Relaxed structures: amorphous Hf62Mg23Zr15 oxynitride with 31% N

A learned potential made each cell by melting and quenching, and DFT then relaxed it at 0 K.

A cell of the glass, with its volume free (Hf24Mg9N18O42Zr6), relaxed in r2SCAN+rVV10:
99
Lattice="10.8316 0 0 0 10.8316 0 0 0 10.8316" pbc="T T T"
N 4.903 2.503 0.095
O 3.038 4.503 0.232
Zr 9.117 0.59 0.339
N 3.301 7.644 0.342
N 9.629 2.603 0.376
Mg 1.486 0.888 0.556
Hf 6.886 6.618 0.865
O 0.224 7.777 0.897
O 7.517 4.413 1.113
Hf 5.531 0.958 1.2
Hf 5.235 4.177 1.153
O 9.164 9.501 1.328
O 2.064 9.833 1.295
Hf 4.01 9.069 1.587
O 8.596 7.147 1.718
N 1.759 2.372 2.04
O 10.815 4.563 2.025
O 10.56 0.599 2.06
O 6.004 8.26 2.078
N 7.184 0.169 2.168
Hf 2.08 4.403 2.163
Hf 0.25 9.492 2.253
Hf 10.411 2.644 2.413
O 4.027 0.292 2.458
O 6.164 5.768 2.54
O 4.001 4.838 2.593
Mg 10.277 6.377 2.681
N 5.886 2.821 2.949
Zr 7.866 9.076 2.876
Hf 7.733 4.351 3.235
O 1.436 6.157 3.307
O 10.012 8.231 3.521
O 3.833 8.303 3.491
Zr 2.228 1.047 3.576
N 8.712 2.604 3.677
Hf 7.125 1.3 3.858
Hf 5.418 7.099 3.86
O 8.959 5.658 4.109
N 1.1 10.076 4.187
O 8.579 10.436 4.339
N 0.452 2.114 4.463
N 2.656 3.776 4.467
Hf 4.774 3.926 4.451
N 7.063 8.029 4.698
O 6.565 5.048 4.81
Mg 2.854 9.094 4.968
O 6.122 0.056 5.123
Zr 2.186 5.836 5.076
O 4.223 5.987 5.127
Zr 9.982 0.8 5.398
Hf 10.753 8.464 5.384
O 2.912 1.29 5.547
Hf 7.916 6.41 5.778
Hf 1.55 2.851 5.912
O 5.321 2.822 6.033
N 1.667 7.651 5.974
Mg 4.771 0.91 6.226
Hf 7.47 9.736 6.184
O 8.24 1.266 6.389
O 9.832 6.822 6.418
O 1.092 4.759 6.592
N 9.739 9.768 6.606
N 3.798 9.692 6.675
O 0.591 1.149 7.077
Mg 2.338 0.248 7.229
O 6.924 5.509 7.33
O 7.468 7.998 7.278
Mg 2.84 7.983 7.541
Mg 5.764 3.995 7.554
Zr 0.182 6.069 8.003
N 6.432 10.539 7.968
O 3.891 1.137 8.276
Hf 7.663 1.379 8.339
O 3.977 4.314 8.392
Hf 4.556 9.944 8.461
Hf 10.541 10.201 8.5
O 4.672 7.719 8.597
Hf 6.631 6.884 8.744
O 1.886 9.683 8.667
O 7.263 3.268 8.759
O 9.559 1.203 8.924
O 10.253 4.395 8.935
N 1.909 6.704 8.915
O 10.579 8.07 9.032
Mg 0.004 2.623 9.444
Hf 3.52 2.753 9.523
O 8.781 9.802 9.586
O 1.733 2.019 9.829
Hf 3.647 6.084 9.865
N 8.413 6.213 9.929
Mg 6.847 9.975 9.977
Hf 8.501 4.173 10.135
Hf 1.565 8.377 10.313
O 7.211 0.986 10.411
N 5.646 5.611 10.361
O 6.998 8.186 10.397
O 0.199 10.438 10.542
Hf 9.239 8.016 10.6
O 4.951 10.188 10.816

A cell of the glass, with its volume free (Hf26Mg9N20O43Zr6), relaxed in r2SCAN+rVV10:
104
Lattice="10.9028 0 0 0 10.9028 0 0 0 10.9028" pbc="T T T"
O 3.891 2.074 0.127
O 2.726 6.146 0.208
O 9.3 6.479 0.231
O 3.38 9.303 0.347
O 5.159 4.511 0.351
N 0.731 8.807 0.391
Mg 1.843 2.309 0.461
O 6.987 9.186 0.612
Zr 6.76 3.328 0.782
Zr 9.78 4.465 0.961
N 5.277 7.075 1.031
Mg 7.005 0.235 1.081
Hf 7.49 7.069 1.122
O 0.773 3.782 1.247
O 5.053 0.1 1.282
Mg 10.397 7.61 1.509
O 10.502 0.295 1.604
O 8.828 2.83 1.64
O 7.568 5.101 1.843
Hf 3.957 5.49 1.826
Hf 4.98 8.954 1.759
O 2.267 0.848 2.041
Zr 1.456 9.792 2.064
Hf 4.078 1.687 2.325
O 3.602 3.603 2.416
O 10.415 5.745 2.488
O 6.111 2.677 2.577
N 8.552 7.964 2.638
O 3.208 8.956 2.908
N 7.687 0.42 2.981
Hf 9.42 1.504 3.084
Mg 0.932 4.405 3.302
O 2.483 5.723 3.305
N 0.493 8.437 3.408
N 5.172 5.53 3.488
N 5.806 8.926 3.682
Hf 6.91 4.503 3.78
Hf 7.733 9.516 3.926
Mg 2.275 7.493 4.017
N 4.545 0.939 4.124
Hf 9.638 6.822 4.074
O 10.592 2.968 4.217
O 8.141 2.834 4.45
O 2.238 3.032 4.404
Hf 6.457 1.558 4.476
Hf 3.767 4.302 4.594
Mg 5.383 7.127 4.568
N 10.107 0.327 4.714
Zr 4.02 9.996 4.741
N 8.246 5.573 4.922
Hf 1.08 1.617 5.121
O 0.093 5.526 5.104
Hf 0.193 9.472 5.216
N 1.974 10.571 5.248
N 5.608 3.506 5.275
O 8.988 8.467 5.305
O 3.698 7.841 5.378
N 7.072 0.092 5.768
Hf 9.42 3.996 5.81
O 2.967 5.205 6.223
O 0.798 7.798 6.386
N 5.906 6.487 6.487
Hf 9.026 0.36 6.624
Mg 7.788 7.322 6.554
Hf 1.231 5.868 6.791
N 4.248 10.032 6.79
Hf 6.068 4.503 7.045
N 1.484 1.76 7.067
N 9.412 2.237 7.149
Hf 4.718 7.996 7.187
O 0.027 4.376 7.308
N 10.701 10.165 7.263
Hf 2.317 10.809 7.396
Hf 5.846 0.236 7.616
N 8.037 4.409 7.616
O 6.604 8.841 7.584
O 9.313 7.173 7.822
O 6.191 2.266 7.931
Hf 10.828 8.456 8.255
O 7.854 0.199 8.408
Hf 0.318 2.709 8.419
O 3.827 1.003 8.491
O 4.847 4.603 8.647
O 1.927 9.23 8.664
Hf 8.012 2.4 8.831
O 1.17 6.644 8.836
O 4.051 7.472 9.003
Zr 8.806 5.664 9.098
Mg 3.871 2.954 9.154
O 1.959 3.346 9.512
Hf 7.362 9.115 9.458
O 5.584 10.265 9.516
O 9.971 1.661 9.736
O 9.425 9.31 9.684
N 7.103 6.962 9.759
O 10.42 4.516 9.854
Hf 5.242 6.147 9.977
O 1.642 0.562 10.245
O 7.993 4.047 10.238
Mg 1.371 5.029 10.228
Hf 2.312 7.931 10.201
Hf 3.882 0.186 10.37
Zr 10.654 10.812 10.542
O 7.077 1.648 10.646

A cell of the glass, with its volume free (Hf23Mg9N18O40Zr6), relaxed in r2SCAN+rVV10:
96
Lattice="10.646 0 0 0 10.646 0 0 0 10.646" pbc="T T T"
O 7.555 4.173 0.115
N 5.799 9.501 0.071
Mg 3.294 2.317 0.47
N 8.168 7.392 0.538
O 3.066 6.431 0.578
Hf 7.962 9.543 0.742
N 7.124 1.011 0.815
N 5.009 4.609 0.85
O 0.691 9.527 0.78
Hf 6.046 2.815 0.927
O 10.42 4.7 1.038
N 10.073 2.158 1.073
O 2.373 3.927 1.11
Hf 6.721 5.906 1.101
Zr 2.265 8.178 1.148
Hf 9.817 6.573 1.358
O 1.798 1.383 1.575
O 3.407 9.89 1.649
Hf 5.393 10.386 1.956
N 4.605 1.732 2.233
Zr 0.827 3.219 2.31
Hf 3.633 5.368 2.299
N 9.116 10.376 2.255
Hf 8.521 1.634 2.399
O 8.32 5.747 2.58
O 0.473 7.465 2.553
O 7.048 3.358 2.706
O 5.535 6.382 2.652
O 6.736 9.019 2.667
Mg 0.036 9.351 2.811
O 3.134 7.435 2.984
Hf 2.799 0.634 3.152
O 1.711 4.901 3.353
O 7.004 0.943 3.735
N 9.717 3.069 3.767
O 4.235 4.026 3.935
O 1.572 9.887 3.925
Hf 5.62 2.473 4.033
Mg 8.086 9.952 3.961
O 1.724 2.227 4.063
Hf 6.061 7.684 4.119
O 4.349 10.086 4.052
Hf 8.338 4.567 4.184
Mg 0.712 6.334 4.167
O 9.788 8.796 4.5
Mg 2.538 3.893 4.849
Hf 3.098 8.458 4.796
O 6.827 3.67 5.167
O 9.677 5.918 5.174
O 7.142 6.347 5.168
O 1.961 6.92 5.472
N 7.168 9.052 5.489
Zr 0.09 2.41 5.576
N 4.714 7.503 5.587
Mg 0.448 9.772 5.715
O 5.457 1.615 5.947
Zr 8.767 7.807 5.877
O 9.846 0.689 6.014
N 1.138 4.376 6.455
O 2.303 9.436 6.458
Hf 6.004 10.317 6.65
O 8.949 3.438 6.656
N 1.761 1.696 6.808
Hf 6.869 2.872 6.976
Hf 6.004 6.52 6.987
O 9.87 8.92 7.178
Zr 9.919 5.178 7.321
Hf 2.331 6.083 7.27
O 8.276 6.562 7.636
N 7.22 0.849 7.806
N 5.982 4.518 7.764
Hf 2.478 0.159 7.92
O 0.657 6.831 7.914
O 6.258 8.383 7.929
Hf 9.246 0.196 8.018
O 4.175 6.66 8.084
O 4.55 10.298 8.181
Zr 1.506 3.149 8.311
N 0.693 10.365 8.735
N 2.789 4.605 8.81
N 10.587 4.377 9.042
Hf 0.169 8.491 9.144
O 9.845 1.775 9.159
Mg 7.673 7.685 9.212
Hf 4.727 4.875 9.403
Hf 4.708 8.437 9.357
Mg 5.968 0.655 9.537
O 2.201 1.609 9.636
N 8.933 9.43 9.554
O 2.74 8.69 9.716
O 5.003 2.442 9.851
O 5.886 6.64 9.923
Hf 9.365 3.432 10.34
Mg 1.544 5.285 10.447
Hf 0.554 0.718 10.632
O 0.571 7.054 10.584

A cell of the glass, with its volume free (Hf24Mg9N18O40Zr5), relaxed in r2SCAN+rVV10:
96
Lattice="10.6221 0 0 0 10.6221 0 0 0 10.6221" pbc="T T T"
O 4.065 4.019 0.118
Hf 8.516 5.198 0.084
Mg 6.273 7.806 0.07
N 1.985 8.773 0.236
O 10.487 0.335 0.445
N 8.105 3.094 0.507
O 4.776 6.59 0.464
N 9.386 7.166 0.456
N 3.07 1.059 0.555
O 1.333 3.053 0.901
O 7.477 9.051 1.217
Hf 4.851 0.188 1.26
Hf 9.914 2.594 1.254
Hf 3.426 7.85 1.457
N 9.926 4.664 1.57
O 6.713 5.067 1.735
Hf 1.353 5.013 1.842
Hf 4.679 4.953 1.785
Hf 0.982 9.807 1.886
O 4.958 8.964 2.285
Hf 2.607 2.135 2.35
Zr 9.367 6.75 2.488
N 3.12 6.08 2.645
O 6.268 0.684 2.713
O 0.995 0.97 2.914
O 10.069 8.975 2.906
N 4.394 3.3 3.011
Hf 7.486 3.567 2.998
N 2.343 8.828 2.958
O 3.76 0.691 3.133
Hf 6.763 9.327 3.08
O 9.265 2.58 3.19
N 0.415 6.108 3.412
O 1.524 3.615 3.53
O 8.063 7.749 3.704
N 8.322 5.153 3.917
Hf 1.97 7.277 4.242
Hf 5.13 1.822 4.343
Hf 10.207 4.335 4.378
Mg 3.251 9.936 4.457
Mg 3.54 4.435 4.725
O 5.89 8.153 4.663
O 7.623 10.245 4.751
Mg 0.554 1.216 4.851
N 6.92 2.702 4.873
Hf 9.38 8.931 4.886
Hf 7.037 6.434 5.088
O 5.318 5.395 5.227
O 3.314 8.277 5.428
O 4.757 0.129 5.549
N 0.396 8.001 5.639
O 2.109 0.472 5.655
O 2.476 5.82 5.652
O 10.192 2.653 5.793
O 9.945 10.591 5.931
Zr 8.219 1.477 6.025
N 4.266 2.812 6.007
O 9.999 5.228 6.135
Hf 6.125 9.435 6.232
O 7.97 8.032 6.306
Hf 5.914 3.92 6.826
Mg 0.889 6.276 6.792
Hf 3.788 6.983 6.904
Hf 3.327 1.246 7.022
O 7.181 5.644 6.954
O 7.043 0.284 7.258
Zr 0.65 9.255 7.289
N 8.029 2.887 7.512
Hf 9.95 3.754 7.641
O 5.121 8.374 7.631
O 1.136 4.718 7.941
N 4.225 5.254 8
N 2.227 7.755 8.057
Zr 8.243 7.058 8.181
N 1.797 0.03 8.386
O 4.443 0.296 8.363
N 9.972 8.397 8.623
O 2.753 2.58 8.68
O 5.818 3.265 8.814
O 9.299 5.32 8.852
Hf 2.671 4.617 9.117
Mg 6.213 10.223 9.085
O 7.363 8.586 9.218
Hf 3.178 9.289 9.159
O 10.379 2.571 9.311
Hf 7.499 2.155 9.437
O 8.208 0.343 9.618
Mg 5.414 5.153 9.601
O 7.02 6.157 9.721
Zr 1.36 1.363 9.837
Mg 4.39 2.2 9.782
Mg 0.746 7.324 9.902
Hf 8.973 9.291 10.332
O 4.824 9.248 10.439
O 5.902 1.163 10.459
O 1.786 5.782 10.613

A cell of the glass, with its volume free (Hf23Mg9N18O40Zr6), relaxed in r2SCAN+rVV10:
96
Lattice="10.601 0 0 0 10.601 0 0 0 10.601" pbc="T T T"
O 0.322 3.904 0.043
Hf 3.373 0.414 0.096
Hf 5.791 8.796 0.214
Zr 6.596 3.332 0.308
O 7.249 10.348 0.325
N 9.946 10.586 0.261
Hf 2.304 6.899 0.833
N 4.351 7.253 0.784
Hf 8.571 6.236 1.017
N 9.977 7.776 0.968
N 2.13 9.492 0.971
O 2.263 1.882 1.083
O 4.98 2.449 1.148
N 2.366 4.871 1.372
O 7.162 7.758 1.362
N 4.759 10.207 1.428
Hf 8.651 9.384 1.527
O 6.876 4.972 1.689
O 7.504 2.364 1.998
Zr 0.409 3.848 2.034
Hf 1.005 0.249 2.184
Mg 3.498 3.152 2.384
Mg 5.398 6.213 2.398
N 9.47 5.081 2.518
Hf 5.809 1.112 2.618
O 0.009 1.967 2.773
N 1.706 7.336 2.8
Hf 3.52 9.035 2.755
O 7.473 10.476 2.93
N 10.094 9.804 2.973
Hf 7.947 3.837 3.405
O 4.406 4.715 3.359
Mg 9.025 1.012 3.529
Hf 10.378 7.826 3.488
Hf 2.618 5.613 3.575
O 4.383 2.079 3.738
O 1.662 3.796 3.698
N 2.399 10.459 3.679
O 4.098 7.243 3.792
O 8.2 7.964 3.755
O 5.177 10.1 4.019
O 6.804 2.289 4.397
Hf 7.028 9.506 4.737
O 9.243 2.829 4.766
O 6.97 4.976 4.755
Mg 3.893 0.693 4.919
Mg 0.729 2.442 4.866
Mg 5.166 3.589 4.881
O 9.941 6.449 5.156
O 8.551 0.275 5.277
O 0.158 8.764 5.317
Hf 7.894 6.719 5.408
Mg 1.768 9.8 5.432
N 5.987 7.802 5.534
O 2.226 5.767 5.608
Hf 4.212 6.927 5.962
O 2.447 2.725 6.135
O 0.638 0.677 6.216
Hf 7.847 2.011 6.196
N 2.527 8.186 6.428
O 4.568 4.926 6.506
N 8.177 8.551 6.509
Hf 0.688 7.159 6.579
O 5.834 2.66 6.748
O 6.257 10.561 6.692
O 3.468 0.21 6.811
Hf 9.667 9.868 6.761
Hf 2.338 4.425 7.195
O 7.45 6.227 7.358
N 8.3 3.567 7.47
Zr 6.33 8.624 7.509
Hf 6.479 4.516 7.584
O 0.499 5.428 7.624
Hf 1.914 1.363 7.688
O 8.788 0.761 7.871
Zr 5.097 1.189 8.037
N 4.635 7.438 7.984
N 10.439 8.426 8.137
Hf 3.093 8.764 8.245
N 1.07 3.055 8.416
Mg 8.695 7.304 8.525
Zr 9.829 4.105 8.792
O 3.103 4.891 9.024
N 3.483 1.94 9.104
O 1.869 10.356 9.06
O 4.718 9.918 9.227
O 7.156 8.25 9.317
O 6.416 1.763 9.431
O 5.957 4.716 9.492
Mg 4.548 6.111 9.539
O 2.037 7.584 9.525
O 8.939 5.745 9.734
Zr 8.428 0.986 9.829
Hf 2.265 3.442 10.141
Hf 0.463 9.038 10.096
O 8.567 2.944 10.23

A cell of the glass, with its volume free (Hf24Mg8N18O41Zr6), relaxed in r2SCAN+rVV10:
97
Lattice="10.6366 0 0 0 10.6366 0 0 0 10.6366" pbc="T T T"
O 6.411 8.982 0.013
N 2.083 6.256 0.113
Hf 1.579 10.383 0.241
Mg 9.695 5.385 0.292
O 0.235 3.738 0.444
Hf 4.332 2.287 0.565
N 3.205 9.136 0.921
O 0.268 1.244 1.048
N 7.73 5.981 1.02
Zr 3.891 5.686 1.065
Mg 6.854 0.131 1.211
Zr 7.004 3.912 1.257
Hf 1.128 7.631 1.358
O 6.454 1.999 1.767
N 5.054 4.155 1.803
O 0.429 9.504 1.857
Hf 1.16 2.905 2.098
N 3.09 1.951 2.209
N 10.406 6.325 2.161
N 2.411 4.57 2.415
O 8.198 0.23 2.731
O 4.842 6.952 2.671
Hf 3.976 8.75 2.687
O 5.714 9.741 2.676
Hf 8.5 6.166 2.905
O 7.926 4.149 3.06
O 2.214 7.524 3.148
Zr 10.22 0.022 3.236
Zr 3.954 3.475 3.417
O 10.628 4.021 3.477
Mg 7.13 1.905 3.612
O 0.568 1.701 3.747
Hf 1.262 5.597 3.706
O 8.489 8.04 3.711
Hf 7.15 9.595 4.078
O 5.786 3.121 4.606
O 3.501 5.367 4.712
N 0.98 9.841 4.682
O 7.034 5.964 4.808
Hf 5.065 6.603 4.802
Mg 2.092 0.998 4.998
O 4.001 8.474 4.991
O 8.948 10.225 5.049
O 8.573 2.287 5.055
O 0.449 6.993 5.078
O 3.329 2.565 5.175
Mg 7.466 4.05 5.177
N 6.321 0.466 5.292
Hf 10.437 3.117 5.297
Mg 9.734 8.447 5.258
Zr 1.967 8.355 5.397
O 6.363 8.296 5.557
O 1.156 4.627 5.659
Hf 5.093 2.066 6.254
N 9.238 4.695 6.299
O 0.95 1.827 6.389
Mg 2.92 4.312 6.362
Hf 8.102 0.84 6.478
O 3.604 0.408 6.68
O 5.203 5.983 6.742
Hf 7.362 6.815 6.806
O 9.272 7.47 6.922
Hf 5.209 9.585 6.871
Hf 0.303 6.019 6.99
N 6.617 3.167 7.372
N 1.299 8.032 7.374
O 8.968 10.057 7.639
O 3.861 3.103 7.673
N 6.385 0.351 7.88
N 2.289 5.61 7.962
O 6.551 8.245 8.032
Hf 2.079 1.335 8.071
O 8.895 2.07 8.073
Hf 8.544 4.172 8.11
O 3.995 8.929 8.412
Zr 5.127 4.74 8.477
N 7.211 5.663 8.534
Hf 10.485 8.937 8.513
O 0.953 2.822 8.809
O 10.219 5.312 8.905
N 0.578 0.267 9.03
Hf 2.655 7.462 9.012
Hf 7.612 9.669 9.11
Hf 6.877 1.943 9.19
Hf 1.63 4.582 9.619
O 8.832 8.152 9.61
Hf 10.067 1.93 9.924
N 4.859 6.327 9.922
O 3.012 1.008 9.956
O 5.808 3.422 10.032
Hf 6.814 7.003 10.099
N 1.079 8.516 10.067
Mg 4.563 9.784 10.14
O 8.258 0.652 10.232
O 8.403 3.339 10.198
O 3.343 3.868 10.336
O 5.542 0.824 10.391
